Relaxed structures: Fm-3m ScB12(111) on P63/mmc Pt2Si3(0001)

4 cells of ScB12(111) on 7 of Pt2Si3(0001), with [01-1] along [5-4-10]; the film is strained by −1.3% and −1.3% in the plane and +0.2% along its normal. The learned potential PET-MAD placed the film on the substrate, for up to three pairs of terminations. DFT then relaxed up to 6 Å on each side of the interface, with the rest of the substrate held and the rest of the film rigid, and the same atoms of each slab alone.

The interface (144 B, 28 Pt, 12 Sc and 42 Si atoms), relaxed in r2SCAN+rVV10:
226
Lattice="-1.9513 10.1392 0 -7.8052 -6.7595 0 0 0 38.4" pbc="T T F"
Si -7.797 -2.232 7.685
Si -3.895 -2.232 7.685
Si -5.846 1.148 7.685
Si -1.943 1.148 7.685
Si -7.797 4.528 7.685
Si -3.895 4.528 7.685
Si -1.943 7.907 7.685
Pt -7.797 -4.485 8.361
Pt -5.846 -1.106 8.361
Pt -1.943 -1.106 8.361
Pt -7.797 2.274 8.361
Pt -3.894 2.274 8.361
Pt -5.846 5.654 8.361
Pt -1.943 5.654 8.361
Si -7.8 -6.744 9.608
Si -5.849 -3.364 9.608
Si -7.8 0.016 9.608
Si -3.898 0.016 9.608
Si -5.849 3.395 9.608
Si -1.947 3.395 9.608
Si -3.898 6.775 9.608
Pt -7.814 -4.507 11.079
Pt -5.862 -1.127 11.079
Pt -1.96 -1.127 11.079
Pt -7.814 2.253 11.079
Pt -3.911 2.253 11.079
Pt -5.862 5.633 11.079
Pt -1.96 5.633 11.079
Si -7.813 -2.252 11.943
Si -3.91 -2.253 11.943
Si -5.861 1.127 11.943
Si -1.959 1.127 11.943
Si -7.813 4.507 11.943
Si -3.91 4.507 11.943
Si -1.959 7.887 11.943
Si -7.835 -4.423 13.485
Si -5.798 -1.071 13.521
Si -1.933 -1.105 13.49
Si -3.869 2.323 13.479
Si -7.77 2.352 13.457
Si -5.8 5.704 13.48
Si -1.924 5.71 13.517
Pt -7.795 4.646 14.245
Pt -1.938 1.169 14.347
Pt -1.847 8.015 14.338
Pt -7.776 -2.193 14.446
Pt -3.843 -2.229 14.436
Pt -5.808 1.248 14.376
Pt -3.837 4.578 14.429
Si -7.785 0.067 15.36
Si -5.918 3.444 15.364
Si -1.952 3.388 15.444
Si -5.896 -3.311 15.599
Si -3.973 0.15 15.674
Si -0.095 -0.051 15.769
Si -4.116 6.67 15.793
Pt -7.799 4.416 16.875
Pt -2.355 7.805 17.01
Pt -4.462 -1.745 17.105
Pt -6.201 0.794 17.146
Pt -2.083 1.111 17.066
Pt -4.761 4.604 17.124
Pt -0.779 3.889 17.476
Si -7.916 -0.668 17.799
Si -8.025 2.289 17.773
Si -6.44 6.171 17.753
Si -7.752 -4.995 17.938
Si -4.352 2.144 17.942
Si -2.607 5.468 17.923
Si -2.196 -1.142 17.998
B -5.321 -2.492 19.134
B -6.958 -2.055 19.223
B -4.047 -1.324 19.27
B -1.408 0.855 19.303
B -9.392 1.77 19.294
B -5.312 5.268 19.314
B -6.115 0.636 19.429
B -3.028 1.399 19.357
B -5.13 3.553 19.357
B -2.163 3.979 19.45
B -8.087 4.724 19.38
B -1.326 6.882 19.374
B -4.956 -4.206 19.646
B -4.323 0.332 19.611
B -7.433 -0.413 19.74
B -3.509 3.01 19.738
B -8.162 -3.222 19.786
B -1.162 -0.768 19.832
B -7.984 2.853 19.791
B -7.775 -4.901 19.906
B -2.437 -1.921 19.855
B -6.321 2.386 19.869
B -2.47 5.663 19.906
B -4.075 6.283 19.882
B -4.267 -2.375 20.759
B -7.587 -1.724 20.864
B -8.957 -0.642 20.946
B -0.64 0.68 20.939
B -5.271 1.06 20.907
B -9.548 2.534 20.905
B -8.636 4.018 20.901
B -1.374 4.364 20.949
B -5.737 6.003 20.928
B -3.682 1.748 20.953
B -5.048 2.799 20.976
B -4.589 7.227 21.167
Sc -6.536 -3.775 21.849
Sc -7.536 1.32 21.836
Sc -3.707 4.723 21.834
Sc -2.687 -0.441 21.875
B -4.908 -1.686 22.266
B -6.617 -1.324 22.297
B -5.456 0.017 22.314
B -1.088 1.598 22.339
B -2.76 2.097 22.342
B -5.874 3.414 22.341
B -1.526 3.358 22.345
B -7.576 4.03 22.323
B -6.189 5.125 22.337
B -2.201 8.456 22.345
B -1.893 6.75 22.357
B -3.565 7.353 22.438
B -7.845 -4.902 23.803
B -8.18 -3.186 23.807
B -5.266 -2.667 23.803
B -6.92 -2.098 23.806
B -3.943 -1.522 23.803
B -7.248 -0.381 23.804
B -8.821 0.167 23.803
B -4.278 0.194 23.807
B -1.363 0.713 23.803
B -5.929 0.767 23.802
B -3.017 1.282 23.806
B -9.156 1.884 23.807
B -6.241 2.403 23.803
B -7.896 2.972 23.806
B -3.345 2.999 23.804
B -4.918 3.547 23.803
B -2.027 4.147 23.802
B -8.224 4.689 23.804
B -5.253 5.264 23.807
B -6.905 5.837 23.802
B -2.339 5.782 23.803
B -3.993 6.352 23.806
B -4.321 8.069 23.804
B -3.002 9.216 23.802
B -5.929 -1.91 25.253
B -4.599 -0.764 25.254
B -6.258 -0.185 25.251
B -2.026 1.47 25.253
B -0.697 2.616 25.254
B -6.905 3.16 25.253
B -2.355 3.195 25.251
B -5.575 4.306 25.254
B -7.233 4.885 25.251
B -3.002 6.54 25.253
B -1.672 7.686 25.254
B -3.331 8.265 25.251
Sc -8.523 -1.515 25.945
Sc -4.621 1.864 25.945
Sc -9.499 3.554 25.945
Sc -5.596 6.934 25.945
B -5.904 -4.528 26.627
B -7.563 -3.966 26.628
B -6.247 -2.81 26.626
B -2.001 -1.149 26.627
B -3.66 -0.586 26.628
B -6.879 0.541 26.627
B -2.345 0.569 26.626
B -8.539 1.104 26.628
B -7.223 2.259 26.626
B -2.977 3.921 26.627
B -4.636 4.484 26.628
B -3.32 5.639 26.626
B -7.897 -4.917 28.066
B -8.218 -3.2 28.073
B -5.254 -2.629 28.069
B -6.903 -2.047 28.068
B -3.995 -1.537 28.066
B -7.218 -0.41 28.072
B -8.873 0.153 28.066
B -4.316 0.18 28.073
B -5.892 0.726 28.068
B -1.351 0.751 28.069
B -3 1.333 28.068
B -9.194 1.87 28.073
B -6.23 2.44 28.069
B -7.878 3.023 28.068
B -3.316 2.97 28.072
B -4.97 3.532 28.066
B -1.989 4.106 28.068
B -8.194 4.66 28.072
B -5.292 5.25 28.073
B -6.867 5.796 28.068
B -2.327 5.82 28.069
B -3.976 6.403 28.068
B -4.291 8.04 28.072
B -2.965 9.175 28.068
B -6.915 -4.697 29.522
B -5.599 -3.596 29.521
B -7.21 -3.005 29.524
B -3.013 -1.318 29.522
B -1.696 -0.216 29.521
B -7.891 0.372 29.522
B -3.307 0.375 29.524
B -6.575 1.474 29.521
B -8.185 2.065 29.524
B -3.989 3.752 29.522
B -2.672 4.853 29.521
B -4.283 5.444 29.524
Sc -5.599 -0.954 30.028
Sc -1.697 2.426 30.028
Sc -6.575 4.116 30.028
Sc -2.672 7.496 30.028
B -7.263 -5.704 30.78
B -4.544 -3.39 30.768
B -3.36 -2.324 30.78
B -7.905 -2.192 30.777
B -8.239 -0.634 30.78
B -0.642 -0.01 30.768
B -4.003 1.188 30.777
B -5.52 1.68 30.768
B -4.336 2.745 30.78
B -8.881 2.878 30.777
B -1.617 5.06 30.768
B -4.978 6.258 30.777

The strained slab of Fm-3m ScB12(111) alone (144 B and 12 Sc atoms), relaxed in r2SCAN+rVV10:
156
Lattice="-1.9513 10.1392 0 -7.8052 -6.7595 0 0 0 25.6" pbc="T T F"
B -5.286 -2.276 7.083
B -6.85 -1.643 7.054
B -1.384 1.104 7.083
B -2.948 1.737 7.054
B -6.262 2.794 7.083
B -7.826 3.427 7.054
B -2.359 6.174 7.083
B -3.923 6.807 7.054
B -8.097 -2.789 7.348
B -4.195 0.59 7.348
B -9.073 2.28 7.348
B -5.17 5.66 7.348
B -7.928 -4.433 7.351
B -5.081 -3.87 7.45
B -4.025 -1.053 7.351
B -1.178 -0.49 7.45
B -8.904 0.637 7.351
B -6.057 1.2 7.45
B -5.001 4.016 7.351
B -2.154 4.58 7.45
B -6.371 -5.146 7.585
B -2.468 -1.766 7.585
B -7.346 -0.077 7.585
B -3.444 3.303 7.585
B -4.23 -2.308 8.637
B -0.327 1.072 8.637
B -5.206 2.762 8.637
B -1.303 6.142 8.637
B -7.517 -1.442 8.676
B -3.614 1.938 8.676
B -8.493 3.628 8.676
B -4.59 7.008 8.676
B -5.055 0.972 8.81
B -1.152 4.352 8.81
B -6.031 6.042 8.81
B -2.128 9.422 8.81
Sc -6.615 -3.653 9.562
Sc -2.713 -0.273 9.562
Sc -7.591 1.417 9.562
Sc -3.688 4.797 9.562
B -4.894 -1.654 10.104
B -6.586 -1.207 10.124
B -0.991 1.726 10.104
B -2.683 2.173 10.124
B -5.869 3.415 10.104
B -7.561 3.863 10.124
B -1.967 6.795 10.104
B -3.659 7.243 10.124
B -5.348 0.041 10.164
B -1.446 3.42 10.164
B -6.324 5.11 10.164
B -2.421 8.49 10.164
B -6.293 -5.416 11.581
B -7.866 -4.868 11.58
B -4.974 -4.268 11.579
B -8.201 -3.151 11.584
B -5.286 -2.633 11.58
B -6.941 -2.063 11.583
B -2.391 -2.036 11.581
B -3.963 -1.488 11.58
B -1.072 -0.888 11.579
B -7.269 -0.346 11.581
B -8.841 0.202 11.58
B -4.298 0.228 11.584
B -1.384 0.747 11.58
B -5.95 0.801 11.579
B -3.038 1.316 11.583
B -9.177 1.918 11.584
B -6.262 2.437 11.58
B -7.916 3.006 11.583
B -3.366 3.034 11.581
B -4.939 3.582 11.58
B -2.047 4.181 11.579
B -5.274 5.298 11.584
B -2.359 5.817 11.58
B -4.014 6.386 11.583
B -5.95 -1.875 13.03
B -4.62 -0.729 13.031
B -6.278 -0.15 13.028
B -2.047 1.505 13.03
B -0.717 2.651 13.031
B -6.925 3.194 13.03
B -2.376 3.229 13.028
B -5.595 4.34 13.031
B -7.254 4.919 13.028
B -3.023 6.574 13.03
B -1.693 7.72 13.031
B -3.351 8.299 13.028
Sc -7.568 -6.551 13.722
Sc -3.666 -3.171 13.722
Sc -8.544 -1.481 13.722
Sc -4.641 1.899 13.722
B -5.925 -4.494 14.404
B -7.584 -3.931 14.405
B -6.268 -2.776 14.403
B -2.022 -1.114 14.404
B -3.681 -0.552 14.405
B -6.9 0.576 14.404
B -2.365 0.604 14.403
B -8.559 1.138 14.405
B -7.244 2.294 14.403
B -2.998 3.955 14.404
B -4.657 4.518 14.405
B -3.341 5.673 14.403
B -7.918 -4.883 15.843
B -8.239 -3.165 15.85
B -5.275 -2.595 15.845
B -6.923 -2.013 15.845
B -4.015 -1.503 15.843
B -7.239 -0.375 15.849
B -8.893 0.187 15.843
B -4.337 0.214 15.85
B -5.912 0.76 15.845
B -1.372 0.785 15.845
B -3.021 1.367 15.845
B -9.215 1.904 15.85
B -6.25 2.475 15.845
B -3.336 3.005 15.849
B -7.899 3.057 15.845
B -4.991 3.567 15.843
B -2.01 4.14 15.845
B -8.214 4.694 15.849
B -5.312 5.284 15.85
B -6.888 5.83 15.845
B -2.348 5.855 15.845
B -3.996 6.437 15.845
B -4.312 8.074 15.849
B -2.985 9.21 15.845
B -6.936 -4.663 17.299
B -5.62 -3.562 17.297
B -7.23 -2.971 17.301
B -3.034 -1.283 17.299
B -1.717 -0.182 17.297
B -7.912 0.407 17.299
B -3.328 0.409 17.301
B -6.595 1.508 17.297
B -8.206 2.099 17.301
B -4.009 3.786 17.299
B -2.693 4.888 17.297
B -4.303 5.479 17.301
Sc -5.62 -0.919 17.805
Sc -1.717 2.46 17.805
Sc -6.596 4.15 17.805
Sc -2.693 7.53 17.805
B -4.565 -3.355 18.545
B -0.662 0.024 18.545
B -5.541 1.714 18.545
B -1.638 5.094 18.545
B -7.284 -5.67 18.557
B -3.381 -2.29 18.557
B -7.926 -2.157 18.554
B -8.259 -0.6 18.557
B -4.024 1.222 18.554
B -4.357 2.78 18.557
B -8.902 2.912 18.554
B -4.999 6.292 18.554

The interface (144 B, 28 Pt, 12 Sc and 42 Si atoms), relaxed in r2SCAN+rVV10:
226
Lattice="-1.9513 10.1392 0 -7.8052 -6.7595 0 0 0 38.4" pbc="T T F"
Si -5.86 -3.374 7.593
Si -7.812 0.005 7.593
Si -3.909 0.006 7.593
Si -0.006 0.005 7.593
Si -5.86 3.385 7.593
Si -1.958 3.385 7.593
Si -3.909 6.765 7.593
Pt -7.811 -4.501 8.386
Pt -5.86 -1.121 8.386
Pt -1.958 -1.121 8.386
Pt -7.811 2.259 8.386
Pt -3.909 2.259 8.386
Pt -5.86 5.638 8.386
Pt -1.958 5.638 8.386
Si -7.811 -2.249 9.333
Si -3.909 -2.249 9.333
Si -5.86 1.131 9.333
Si -1.957 1.131 9.333
Si -7.811 4.511 9.333
Si -3.909 4.511 9.333
Si -1.957 7.891 9.333
Si -7.803 -4.508 10.885
Si -5.852 -1.129 10.885
Si -1.949 -1.129 10.885
Si -7.803 2.251 10.885
Si -3.9 2.251 10.885
Si -5.852 5.631 10.885
Si -1.949 5.631 10.885
Pt -7.803 -2.255 11.736
Pt -3.9 -2.255 11.736
Pt -5.852 1.125 11.736
Pt -1.949 1.125 11.736
Pt -7.803 4.504 11.736
Pt -3.9 4.504 11.736
Pt -1.949 7.884 11.736
Si -5.82 -3.442 13.093
Si -7.741 -0.087 13.112
Si -3.866 -0.057 13.075
Si -5.871 3.327 13.06
Si -3.879 6.729 13.052
Si -1.975 10.031 13.08
Si -1.967 3.321 13.171
Pt -3.868 -2.365 14.434
Pt -5.771 1.007 14.398
Pt -7.876 4.135 14.43
Pt -3.968 4.391 14.43
Pt -1.836 7.637 14.446
Pt -7.721 -2.451 14.46
Pt -1.943 0.955 14.471
Si -6.023 5.506 15.237
Si -1.83 -1.328 15.332
Si -1.941 5.378 15.321
Si -7.787 -4.673 15.367
Si -5.831 -1.15 15.405
Si -3.893 2.121 15.414
Si -7.669 1.902 15.494
Si -3.853 -2.28 16.833
Si -7.896 4.246 16.796
Si -4.2 4.561 16.821
Si -7.776 -2.345 16.929
Si -1.839 0.966 16.935
Si -1.899 7.559 16.904
Pt -2.123 5.293 17.736
Pt -6.163 5.62 17.679
Pt -7.645 -4.611 17.808
Pt -1.822 -1.33 17.759
Pt -5.811 -1.224 17.798
Pt -3.487 2.518 17.765
Pt -7.896 2.107 17.881
Si -5.427 1.113 18.047
B -8.577 -2.283 19.441
B -2.037 1.656 19.394
B -8.515 3.935 19.368
B -7.295 -1.201 19.453
B -2.958 -0.932 19.54
B -4.494 -0.351 19.47
B -1.576 0.018 19.497
B -6.763 3.566 19.541
B -3.888 4.044 19.476
B -5.429 4.69 19.532
B -1.917 9.534 19.478
B -6.469 1.902 19.645
B -2.697 6.685 19.631
B -9.255 1.039 19.682
B -5.699 6.386 19.652
B -4.423 7.484 19.689
B -5.381 -3.201 19.809
B -7.674 0.492 19.832
B -6.877 -4.556 19.907
B -0.692 2.698 19.934
B -2.403 5.029 19.919
B -5.67 -1.548 20.006
B -4.899 1.27 20.037
B -3.589 2.378 19.994
B -7.655 4.31 20.931
B -1.971 -1.033 20.977
B -2.202 2.371 20.997
B -3.106 3.888 21.007
B -1.358 3.924 20.993
B -6.176 5.383 21.038
B -2.198 8.707 21.047
B -6.76 -0.734 21.05
B -5.165 -0.093 21.08
B -6.581 0.989 21.087
B -3.392 7.454 21.087
B -5.859 -4.158 21.174
Sc -4.08 -2.26 21.801
Sc -5.334 2.994 21.795
Sc -0.231 1.162 21.921
Sc -1.3 6.361 21.864
B -8.2 -2.845 22.43
B -2.524 -0.263 22.412
B -4.172 0.341 22.432
B -2.738 1.475 22.415
B -9.076 2.134 22.438
B -7.827 3.345 22.408
B -3.631 4.798 22.416
B -5.239 5.506 22.441
B -6.518 -3.414 22.497
B -6.908 -1.694 22.451
B -7.37 1.652 22.454
B -3.818 6.561 22.452
B -6.804 -4.458 23.894
B -5.481 -3.314 23.894
B -5.816 -1.597 23.897
B -2.901 -1.079 23.894
B -7.467 -1.024 23.893
B -4.555 -0.51 23.896
B -1.578 0.066 23.894
B -7.779 0.611 23.894
B -4.884 1.208 23.894
B -6.456 1.756 23.894
B -1.913 1.782 23.897
B -3.565 2.355 23.893
B -0.653 2.87 23.896
B -6.792 3.472 23.897
B -8.443 4.045 23.893
B -3.877 3.991 23.894
B -5.531 4.56 23.896
B -0.981 4.587 23.894
B -2.554 5.136 23.894
B -5.859 6.277 23.894
B -2.889 6.852 23.897
B -4.54 7.425 23.893
B -1.629 7.94 23.896
B -1.957 9.657 23.894
B -7.467 -3.701 25.343
B -6.137 -2.555 25.344
B -7.796 -1.976 25.342
B -3.565 -0.321 25.343
B -2.235 0.825 25.344
B -8.443 1.369 25.343
B -3.893 1.403 25.342
B -7.113 2.514 25.344
B -8.771 3.093 25.342
B -4.54 4.748 25.343
B -3.21 5.894 25.344
B -4.869 6.473 25.342
Sc -6.159 0.073 26.036
Sc -2.256 3.453 26.036
Sc -7.134 5.143 26.036
Sc -3.232 8.522 26.036
B -7.442 -6.32 26.717
B -7.785 -4.602 26.717
B -3.539 -2.94 26.717
B -5.199 -2.377 26.718
B -8.418 -1.25 26.717
B -3.883 -1.222 26.717
B -8.761 0.468 26.717
B -1.296 1.002 26.718
B -4.515 2.13 26.717
B -6.174 2.692 26.718
B -4.858 3.848 26.717
B -2.272 6.072 26.718
B -6.792 -4.42 28.159
B -5.533 -3.329 28.157
B -5.854 -1.611 28.163
B -7.43 -1.065 28.158
B -2.89 -1.041 28.159
B -4.538 -0.459 28.159
B -1.63 0.051 28.157
B -7.768 0.649 28.159
B -4.854 1.179 28.162
B -6.508 1.741 28.157
B -1.951 1.768 28.163
B -3.527 2.314 28.158
B -0.636 2.921 28.159
B -6.83 3.458 28.163
B -8.405 4.004 28.158
B -3.865 4.029 28.159
B -5.514 4.611 28.159
B -0.951 4.559 28.162
B -2.606 5.121 28.157
B -5.829 6.248 28.162
B -2.927 6.838 28.163
B -4.503 7.384 28.158
B -1.611 7.991 28.159
B -1.927 9.628 28.162
B -7.137 -5.387 29.611
B -4.551 -3.109 29.612
B -3.234 -2.008 29.611
B -4.845 -1.417 29.614
B -8.113 -0.318 29.611
B -0.648 0.271 29.612
B -5.527 1.961 29.612
B -0.943 1.963 29.614
B -4.21 3.062 29.611
B -5.821 3.653 29.614
B -1.624 5.34 29.612
B -1.918 7.033 29.614
Sc -7.137 -2.745 30.118
Sc -3.235 0.635 30.118
Sc -8.113 2.325 30.118
Sc -4.21 5.704 30.118
B -6.083 -5.181 30.859
B -4.899 -4.116 30.871
B -2.18 -1.802 30.859
B -0.996 -0.736 30.871
B -5.541 -0.603 30.867
B -7.058 -0.112 30.859
B -5.874 0.954 30.871
B -1.638 2.776 30.867
B -3.156 3.268 30.859
B -1.972 4.334 30.871
B -6.517 4.466 30.867
B -2.614 7.846 30.867

The interface (144 B, 28 Pt, 12 Sc and 42 Si atoms), relaxed in r2SCAN+rVV10:
226
Lattice="-1.9513 10.1392 0 -7.8052 -6.7595 0 0 0 38.4" pbc="T T F"
Si -7.797 -2.232 7.609
Si -3.895 -2.232 7.609
Si -5.846 1.148 7.609
Si -1.943 1.148 7.609
Si -7.797 4.528 7.609
Si -3.895 4.528 7.609
Si -1.943 7.907 7.609
Pt -7.797 -4.485 8.285
Pt -5.846 -1.106 8.285
Pt -1.943 -1.106 8.285
Pt -7.797 2.274 8.285
Pt -3.894 2.274 8.285
Pt -5.846 5.654 8.285
Pt -1.943 5.654 8.285
Si -7.8 -6.744 9.532
Si -5.849 -3.364 9.532
Si -7.8 0.016 9.532
Si -3.898 0.016 9.532
Si -5.849 3.395 9.532
Si -1.947 3.395 9.532
Si -3.898 6.775 9.532
Pt -7.814 -4.507 11.003
Pt -5.862 -1.127 11.003
Pt -1.96 -1.127 11.003
Pt -7.814 2.253 11.003
Pt -3.911 2.253 11.003
Pt -5.862 5.633 11.003
Pt -1.96 5.633 11.003
Si -7.813 -2.252 11.867
Si -3.91 -2.253 11.867
Si -5.861 1.127 11.867
Si -1.959 1.127 11.867
Si -7.813 4.507 11.867
Si -3.91 4.507 11.867
Si -1.959 7.887 11.867
Si -7.822 -4.442 13.446
Si -5.883 -1.028 13.423
Si -2.013 -1.039 13.386
Si -7.864 2.322 13.393
Si -3.966 2.36 13.416
Si -5.858 5.699 13.443
Si -1.887 5.697 13.39
Pt -2.039 1.215 14.242
Pt -3.811 4.658 14.244
Pt -2.049 7.963 14.22
Pt -3.972 -2.13 14.275
Pt -5.915 1.252 14.334
Pt -7.801 4.532 14.334
Pt -7.781 -2.173 14.392
Si -7.816 0.107 15.306
Si -5.811 -3.391 15.525
Si -3.896 0.034 15.522
Si -0.011 0.015 15.508
Si -1.985 3.341 15.543
Si -3.698 6.667 15.694
Si -6.076 3.298 15.771
Pt -4.008 4.21 16.91
Pt -1.624 7.954 16.907
Pt -3.62 -2.58 16.987
Pt -1.751 1.061 16.979
Pt -6.61 -5.133 17.068
Pt -5.752 0.795 17.221
Pt -7.894 -1.132 17.433
Si -1.724 -1.143 17.517
Si -7.578 2.522 17.544
Si -8.311 -3.536 17.595
Si -5.515 -1.532 17.643
Si -6.164 5.335 17.576
Si -3.852 2.01 17.653
Si -2.5 5.846 17.731
B -2.571 8.034 19.033
B -2.509 1.622 19.139
B -6.133 -5.043 19.203
B -2.441 -2.042 19.159
B -3.21 3.324 19.158
B -6.626 -1.597 19.305
B -5.551 -0.174 19.271
B -7.222 -0.017 19.313
B -1.493 3.001 19.302
B -7.641 3.423 19.3
B -6.423 4.639 19.393
B -3.523 6.628 19.372
Sc -0.436 0.564 20.01
Sc -4.505 -3.104 20.086
Sc -5.618 2.212 20.076
Sc -1.487 5.435 20.201
B -3.073 -1.111 20.535
B -1.674 8.177 20.503
B -6.747 -4.289 20.59
B -6.989 -2.568 20.626
B -4.497 -0.037 20.592
B -2.877 0.644 20.561
B -7.872 0.763 20.606
B -8.076 2.505 20.634
B -3.838 4.037 20.561
B -8.379 -3.636 20.676
B -5.432 4.773 20.694
B -3.971 5.756 20.699
B -1.906 -0.616 21.824
B -4.739 -1.284 21.917
B -3.895 1.467 21.863
B -2.282 8.945 21.944
B -7.09 -5.23 22.044
B -6.024 -2.363 22.045
B -4.171 3.131 21.991
B -2.862 4.357 22.035
B -5.762 -4.099 22.071
B -3.132 -1.906 22.077
B -7.708 -1.833 22.084
B -8.077 -0.196 22.074
B -5.219 0.403 22.102
B -6.796 0.979 22.067
B -2.197 1.057 22.114
B -0.923 2.137 22.119
B -7.082 2.702 22.092
B -8.731 3.276 22.073
B -5.801 3.778 22.105
B -1.267 3.828 22.117
B -6.139 5.482 22.118
B -4.802 6.581 22.062
B -1.903 7.216 22.061
B -3.139 6.089 22.172
B -7.681 -4.489 23.524
B -6.391 -3.288 23.506
B -8.069 -2.777 23.531
B -3.814 -1.126 23.479
B -2.485 0.014 23.474
B -8.684 0.576 23.513
B -4.151 0.616 23.471
B -7.413 1.768 23.526
B -9.119 2.275 23.472
B -4.744 3.905 23.499
B -3.467 5.089 23.539
B -5.126 5.646 23.53
Sc -6.417 -0.727 24.197
Sc -2.514 2.653 24.197
Sc -7.392 4.343 24.197
Sc -3.49 7.722 24.197
B -8.037 -5.402 24.889
B -5.459 -3.176 24.89
B -8.676 -2.055 24.887
B -4.134 -2.022 24.889
B -9.012 -0.332 24.889
B -1.557 0.204 24.89
B -4.774 1.325 24.887
B -6.435 1.894 24.89
B -9.652 3.015 24.887
B -5.11 3.047 24.889
B -2.532 5.274 24.89
B -5.749 6.394 24.887
B -7.049 -5.214 26.34
B -5.789 -4.126 26.339
B -6.117 -2.409 26.337
B -7.69 -1.861 26.337
B -3.147 -1.834 26.34
B -4.798 -1.261 26.336
B -1.886 -0.746 26.339
B -8.025 -0.144 26.34
B -5.11 0.374 26.337
B -6.765 0.944 26.339
B -2.215 0.971 26.337
B -3.787 1.519 26.337
B -0.896 2.119 26.336
B -7.093 2.661 26.337
B -8.665 3.209 26.337
B -4.122 3.235 26.34
B -5.774 3.809 26.336
B -1.208 3.754 26.337
B -2.862 4.324 26.339
B -6.086 5.444 26.337
B -3.19 6.041 26.337
B -4.763 6.589 26.337
B -1.871 7.188 26.336
B -2.183 8.824 26.337
B -7.375 -6.165 27.801
B -4.801 -3.925 27.754
B -3.473 -2.786 27.801
B -5.113 -2.201 27.798
B -8.351 -1.096 27.801
B -0.898 -0.545 27.754
B -5.777 1.144 27.754
B -1.211 1.179 27.798
B -4.448 2.284 27.801
B -6.089 2.869 27.798
B -1.874 4.524 27.754
B -2.186 6.248 27.798
Sc -7.393 -3.543 28.366
Sc -3.491 -0.163 28.366
Sc -8.369 1.527 28.366
Sc -4.466 4.906 28.366
B -6.102 0.199 29.087
B -2.2 3.579 29.087
B -7.078 5.269 29.087
B -3.175 8.649 29.087
B -5.695 -1.475 29.232
B -7.443 -0.888 29.233
B -1.793 1.904 29.232
B -3.54 2.492 29.233
B -6.671 3.594 29.232
B -8.418 4.182 29.233
B -2.768 6.974 29.232
B -4.516 7.562 29.233
B -6.04 -4.487 30.478
B -6.242 -2.759 30.532
B -2.137 -1.107 30.478
B -5.174 -0.058 30.501
B -7.015 0.582 30.478
B -2.339 0.62 30.532
B -7.217 2.31 30.532
B -1.272 3.322 30.501
B -3.113 3.962 30.478
B -6.15 5.012 30.501
B -3.315 5.69 30.532
B -2.247 8.392 30.501
B -7.864 -2.208 30.559
B -3.962 1.171 30.559
B -8.84 2.861 30.559
B -4.938 6.241 30.559
B -7.225 -5.639 30.868
B -3.322 -2.26 30.868
B -4.956 -1.704 30.88
B -8.2 -0.57 30.868
B -1.053 1.676 30.88
B -4.298 2.81 30.868
B -5.932 3.366 30.88
B -2.029 6.746 30.88
